Relaxed structures from a DFT study of the Si-terminated fluorite CoSi2(111) / 27.8 O atoms per nm² / Si-terminated fluorite CoSi2(111) junction

They can include metastable forms and reference structures, such as a clean host or a free molecule. Learned potentials proposed many of the starting structures, and made any amorphous part.

The stack (Co44O17Si88), relaxed in r2SCAN under constraints:
149
Lattice="6.5102 0 0 -3.2551 9.3966 0 0 0 44" pbc="T T F"
Si 2.17 0 6.5
Si 5.425 1.879 6.5
Si 2.17 3.759 6.5
Si -1.085 5.638 6.5
Si 2.17 7.517 6.5
Co 0 0 7.267
Co 3.255 1.879 7.267
Co 0 3.759 7.267
Co 3.255 5.638 7.267
Co 0 7.517 7.267
Si 4.34 0 8.034
Si 1.085 1.879 8.034
Si 4.34 3.759 8.034
Si 1.085 5.638 8.034
Si -2.17 7.517 8.034
Si 0 0 9.569
Si 3.255 1.879 9.569
Si 0 3.759 9.569
Si 3.255 5.638 9.569
Si 0 7.517 9.569
Co 4.34 0 10.336
Co 1.085 1.879 10.336
Co 4.34 3.759 10.336
Co 1.085 5.638 10.336
Co -2.17 7.517 10.336
Si 2.17 0 11.103
Si 5.425 1.879 11.103
Si 2.17 3.759 11.103
Si -1.085 5.638 11.103
Si 2.17 7.517 11.103
Si 1.082 5.669 12.544
Si 1.104 9.385 12.547
Si 1.077 1.891 12.644
Si 4.335 3.747 12.641
Si -2.152 7.521 12.635
Co 2.242 0.029 13.441
Co 2.126 3.825 13.432
Co 2.165 7.537 13.435
Co 5.384 1.818 13.467
Co -1.05 5.609 13.466
Si 0.102 0.007 14.139
Si 3.2 1.975 14.143
Si -0.037 3.683 14.174
Si 3.339 5.629 14.157
Si -0.082 7.522 14.161
Co 1.08 5.663 14.867
Co 1.069 9.388 14.973
Si 2.259 7.515 15.639
Si 5.497 2.046 15.779
Si 2.263 3.68 15.751
Si -1.164 5.66 15.821
Si -1.149 9.372 15.799
Co 6.456 0.064 16.424
Co 3.292 1.808 16.42
Co 3.169 5.575 16.466
Co 0.025 7.493 16.513
Co 0.16 3.977 16.564
Si 1.058 1.942 17.054
Si 4.406 3.796 17.191
Si -2.135 7.512 17.195
Si 1.212 9.193 17.521
Co 2.296 7.385 17.853
Si 0.667 5.783 18.123
O 3.854 0.986 18.477
Si 4.067 2.515 19.092
O -0.067 5.728 19.63
Si 3.171 7.98 19.786
O 2.754 2.645 20.018
O 5.38 2.557 20.039
O 6.397 0.17 20.145
O -1.725 7.674 20.074
Si -0.994 6.413 20.769
Si -0.452 1.451 21.008
O 2.407 7.184 21.022
O 4.329 5.396 21.285
O 1.812 4.576 21.419
Si 2.142 3.001 21.462
O 0.828 2.124 21.712
Si 2.807 5.803 21.733
O -0.245 6.91 22.144
O 5.024 1.053 22.187
O 3.143 2.706 22.71
O 2.674 5.965 23.337
Si 4.397 1.932 23.394
Si -0.377 7.145 23.739
O -1.919 7.306 24.24
O 0.358 8.49 24.262
O 0.203 5.855 24.526
Si 3.38 6.344 24.72
Co 4.985 1.934 25.388
Si 3.943 0.022 25.606
Si 0.609 1.864 25.951
Si 3.859 3.703 26.05
Si 0.632 5.509 26.077
Co 2.822 5.633 26.64
Co 2.769 1.723 26.67
Co -0.469 3.731 26.842
Co 2.687 9.328 26.763
Si 1.543 7.468 27.328
Si 1.615 0.016 27.405
Si 1.733 3.654 27.434
Si -1.547 5.559 27.466
Si 4.925 1.827 27.626
Co 3.871 7.491 28.201
Si 2.727 1.801 29.001
Si 2.719 5.51 28.994
Si -0.421 7.471 29.024
Si 5.969 0.032 29.051
Si -0.519 3.736 29.086
Co -1.61 5.67 29.738
Co 1.72 7.469 29.672
Co -1.605 9.288 29.717
Co 4.889 1.855 29.822
Co 1.658 3.684 29.767
Si 0.592 1.807 30.548
Si 0.584 5.595 30.543
Si 3.828 3.749 30.558
Si 3.814 7.482 30.62
Si 0.566 9.337 30.56
Si 4.915 1.833 32.078
Si 1.66 3.712 32.078
Si -1.595 5.592 32.078
Si 1.66 7.471 32.078
Si -1.595 9.35 32.078
Co 0.575 1.833 32.845
Co 3.83 3.712 32.845
Co 0.575 5.592 32.845
Co 3.83 7.471 32.845
Co 0.575 9.35 32.845
Si 2.745 1.833 33.613
Si -0.51 3.712 33.613
Si 2.745 5.592 33.613
Si -0.51 7.471 33.613
Si 2.745 9.35 33.613
Si 0.575 1.833 35.147
Si 3.83 3.712 35.147
Si 0.575 5.592 35.147
Si 3.83 7.471 35.147
Si 0.575 9.35 35.147
Co 2.745 1.833 35.914
Co -0.51 3.712 35.914
Co 2.745 5.592 35.914
Co -0.51 7.471 35.914
Co 2.745 9.35 35.914
Si 4.915 1.833 36.682
Si 1.66 3.712 36.682
Si -1.595 5.592 36.682
Si 1.66 7.471 36.682
Si -1.595 9.35 36.682

One of the parted halves (Co20Si34), relaxed in r2SCAN with the first 30 atoms held:
54
Lattice="6.5102 0 0 -3.2551 9.3966 0 0 0 44" pbc="T T F"
Si 2.17 0 6.5
Si 5.425 1.879 6.5
Si 2.17 3.759 6.5
Si -1.085 5.638 6.5
Si 2.17 7.517 6.5
Co 0 0 7.267
Co 3.255 1.879 7.267
Co 0 3.759 7.267
Co 3.255 5.638 7.267
Co 0 7.517 7.267
Si 4.34 0 8.034
Si 1.085 1.879 8.034
Si 4.34 3.759 8.034
Si 1.085 5.638 8.034
Si -2.17 7.517 8.034
Si 0 0 9.569
Si 3.255 1.879 9.569
Si 0 3.759 9.569
Si 3.255 5.638 9.569
Si 0 7.517 9.569
Co 4.34 0 10.336
Co 1.085 1.879 10.336
Co 4.34 3.759 10.336
Co 1.085 5.638 10.336
Co -2.17 7.517 10.336
Si 2.17 0 11.103
Si 5.425 1.879 11.103
Si 2.17 3.759 11.103
Si -1.085 5.638 11.103
Si 2.17 7.517 11.103
Si 4.35 0.005 12.562
Si 1.082 1.889 12.573
Si 4.335 3.758 12.572
Si 1.088 5.624 12.573
Si -2.158 7.51 12.562
Co 5.399 1.862 13.433
Co -1.109 5.651 13.434
Co 2.201 7.518 13.44
Co -1.055 9.394 13.44
Co 2.16 3.755 13.507
Si -0.004 7.523 14.193
Si 3.25 9.389 14.195
Si 0.066 3.758 14.426
Si 3.234 5.59 14.438
Si 3.234 1.925 14.453
Co 1.044 1.785 14.89
Co 4.427 3.757 14.875
Co 1.044 5.729 14.89
Co -2.169 7.525 14.943
Co 1.085 9.385 14.942
Si 5.44 1.882 15.792
Si -1.071 5.633 15.791
Si 2.161 7.521 15.783
Si -1.095 9.39 15.783

One of the parted halves (Co21O17Si48), relaxed in r2SCAN with the first 30 atoms held:
86
Lattice="6.5102 0 0 -3.2551 9.3966 0 0 0 44" pbc="T T F"
Si 5.468 0.069 30.073
Si 2.213 1.948 30.073
Si -1.042 3.828 30.073
Si 2.213 5.707 30.073
Si -1.042 7.586 30.073
Co 3.298 0.069 30.84
Co 0.043 1.948 30.84
Co 3.298 3.828 30.84
Co 0.043 5.707 30.84
Co 3.298 7.586 30.84
Si 1.128 0.069 31.608
Si 4.383 1.948 31.608
Si 1.128 3.828 31.608
Si 4.383 5.707 31.608
Si 1.128 7.586 31.608
Si 3.298 0.069 33.142
Si 0.043 1.948 33.142
Si 3.298 3.828 33.142
Si 0.043 5.707 33.142
Si 3.298 7.586 33.142
Co 1.128 0.069 33.909
Co 4.383 1.948 33.909
Co 1.128 3.828 33.909
Co 4.383 5.707 33.909
Co 1.128 7.586 33.909
Si 5.468 0.069 34.676
Si 2.213 1.948 34.676
Si -1.042 3.828 34.676
Si 2.213 5.707 34.676
Si -1.042 7.586 34.676
O -1.32 5.15 17.218
O 5.191 2.4 17.845
O 0.971 3.837 17.897
Si -0.642 3.885 18.064
Si -1.9 5.804 18.642
O 3.008 5.458 18.734
O 3.423 0.218 18.856
Si 4.221 1.671 18.983
Si 2.147 4.081 18.996
O -1.471 7.345 18.991
O 3.051 2.761 19.145
O -1.119 4.617 19.494
Si -0.855 8.68 19.775
O 1.156 0.237 20.235
O 5.266 1.503 20.202
O 1.362 4.181 20.394
Si -0.133 0.747 21.093
O -0.053 8.149 21.091
O 1.877 6.424 21.58
O 2.412 8.859 21.743
Si 1.7 4.843 21.794
Si 1.209 7.827 22.117
O 0.287 1.765 22.288
O 2.998 4.079 22.395
O 0.442 4.674 22.852
Si 3.211 0.199 23.862
Si 0.019 1.865 23.92
Si 3.332 3.813 23.995
Si -0.109 5.749 24.052
Si 3.311 7.593 24.159
Co 1.025 7.661 24.481
Co 1.028 3.845 24.693
Co 4.343 1.92 24.774
Co 4.316 5.708 24.82
Co 1.185 0.048 24.851
Si 5.516 0.082 25.362
Si 2.13 2.056 25.369
Si 2.124 5.727 25.438
Si -1.096 3.825 25.473
Si -1.094 7.533 25.481
Co 3.328 0.026 26.251
Si 4.427 2.046 27.039
Si 1.131 3.809 26.983
Si 1.162 7.504 26.996
Si 1.013 0.071 27.089
Si 4.397 5.713 27.074
Co 5.377 0.063 27.731
Co 2.231 1.896 27.705
Co -1.011 3.864 27.797
Co 2.217 5.687 27.752
Co -1.015 7.646 27.758
Si 0.042 1.943 28.531
Si 3.29 3.811 28.531
Si 0.05 5.737 28.548
Si 3.292 7.59 28.537
Si 3.276 0.083 28.636

One of the parted halves (Co20Si34), relaxed in r2SCAN with the first 30 atoms held:
54
Lattice="6.5102 0 0 -3.2551 9.3966 0 0 0 44" pbc="T T F"
Si 2.17 0 6.5
Si 5.425 1.879 6.5
Si 2.17 3.759 6.5
Si -1.085 5.638 6.5
Si 2.17 7.517 6.5
Co 0 0 7.267
Co 3.255 1.879 7.267
Co 0 3.759 7.267
Co 3.255 5.638 7.267
Co 0 7.517 7.267
Si 4.34 0 8.034
Si 1.085 1.879 8.034
Si 4.34 3.759 8.034
Si 1.085 5.638 8.034
Si -2.17 7.517 8.034
Si 0 0 9.569
Si 3.255 1.879 9.569
Si 0 3.759 9.569
Si 3.255 5.638 9.569
Si 0 7.517 9.569
Co 4.34 0 10.336
Co 1.085 1.879 10.336
Co 4.34 3.759 10.336
Co 1.085 5.638 10.336
Co -2.17 7.517 10.336
Si 2.17 0 11.103
Si 5.425 1.879 11.103
Si 2.17 3.759 11.103
Si -1.085 5.638 11.103
Si 2.17 7.517 11.103
Si 1.095 1.884 12.562
Si 4.338 3.769 12.573
Si 1.08 5.637 12.572
Si -2.168 7.504 12.573
Si 1.097 9.39 12.562
Co 2.201 0 13.44
Co 5.455 1.877 13.44
Co 2.145 3.741 13.434
Co 2.148 7.531 13.433
Co -1.094 5.635 13.506
Si 6.506 0.005 14.189
Si 3.251 1.871 14.193
Si 3.322 5.637 14.421
Si -0.021 7.469 14.447
Si -0.021 3.804 14.456
Co 4.341 0.007 14.941
Co 1.085 1.867 14.942
Co 4.299 3.665 14.89
Co 1.172 5.637 14.873
Co -2.211 7.609 14.89
Si 2.162 0.004 15.784
Si 5.415 1.872 15.783
Si 2.184 3.761 15.791
Si 2.184 7.512 15.791

One of the parted halves (Co21O17Si48), relaxed in r2SCAN with the first 30 atoms held:
86
Lattice="6.5102 0 0 -3.2551 9.3966 0 0 0 44" pbc="T T F"
Si 5.468 0.069 30.073
Si 2.213 1.948 30.073
Si -1.042 3.828 30.073
Si 2.213 5.707 30.073
Si -1.042 7.586 30.073
Co 3.298 0.069 30.84
Co 0.043 1.948 30.84
Co 3.298 3.828 30.84
Co 0.043 5.707 30.84
Co 3.298 7.586 30.84
Si 1.128 0.069 31.608
Si 4.383 1.948 31.608
Si 1.128 3.828 31.608
Si 4.383 5.707 31.608
Si 1.128 7.586 31.608
Si 3.298 0.069 33.142
Si 0.043 1.948 33.142
Si 3.298 3.828 33.142
Si 0.043 5.707 33.142
Si 3.298 7.586 33.142
Co 1.128 0.069 33.909
Co 4.383 1.948 33.909
Co 1.128 3.828 33.909
Co 4.383 5.707 33.909
Co 1.128 7.586 33.909
Si 5.468 0.069 34.676
Si 2.213 1.948 34.676
Si -1.042 3.828 34.676
Si 2.213 5.707 34.676
Si -1.042 7.586 34.676
O -1.32 5.15 17.218
O 5.191 2.4 17.845
O 0.971 3.837 17.897
Si -0.643 3.884 18.065
Si -1.9 5.803 18.643
O 3.008 5.457 18.734
O 3.423 0.218 18.856
Si 4.22 1.671 18.983
Si 2.147 4.081 18.996
O -1.471 7.345 18.992
O 3.05 2.761 19.145
O -1.12 4.617 19.494
Si -0.855 8.68 19.775
O 1.157 0.237 20.236
O 5.267 1.503 20.201
O 1.361 4.181 20.394
Si -0.133 0.747 21.093
O -0.053 8.148 21.091
O 1.877 6.423 21.58
O 2.412 8.858 21.742
Si 1.7 4.843 21.794
Si 1.209 7.826 22.117
O 0.287 1.765 22.288
O 2.998 4.079 22.395
O 0.441 4.674 22.852
Si 3.211 0.199 23.862
Si 0.019 1.865 23.921
Si 3.332 3.813 23.995
Si -0.109 5.749 24.052
Si 3.311 7.593 24.159
Co 1.025 7.661 24.481
Co 1.028 3.844 24.693
Co 4.343 1.92 24.774
Co 4.316 5.708 24.82
Co 1.185 0.048 24.851
Si 5.516 0.082 25.362
Si 2.13 2.056 25.369
Si 2.124 5.727 25.438
Si -1.096 3.825 25.473
Si -1.094 7.533 25.481
Co 3.328 0.026 26.251
Si 4.427 2.046 27.039
Si 1.131 3.809 26.983
Si 1.162 7.504 26.996
Si 1.013 0.071 27.089
Si 4.397 5.713 27.074
Co 5.377 0.063 27.731
Co 2.231 1.896 27.705
Co -1.011 3.864 27.797
Co 2.217 5.687 27.752
Co -1.015 7.646 27.758
Si 0.042 1.943 28.531
Si 3.29 3.811 28.531
Si 0.05 5.737 28.548
Si 3.292 7.59 28.537
Si 3.276 0.083 28.636
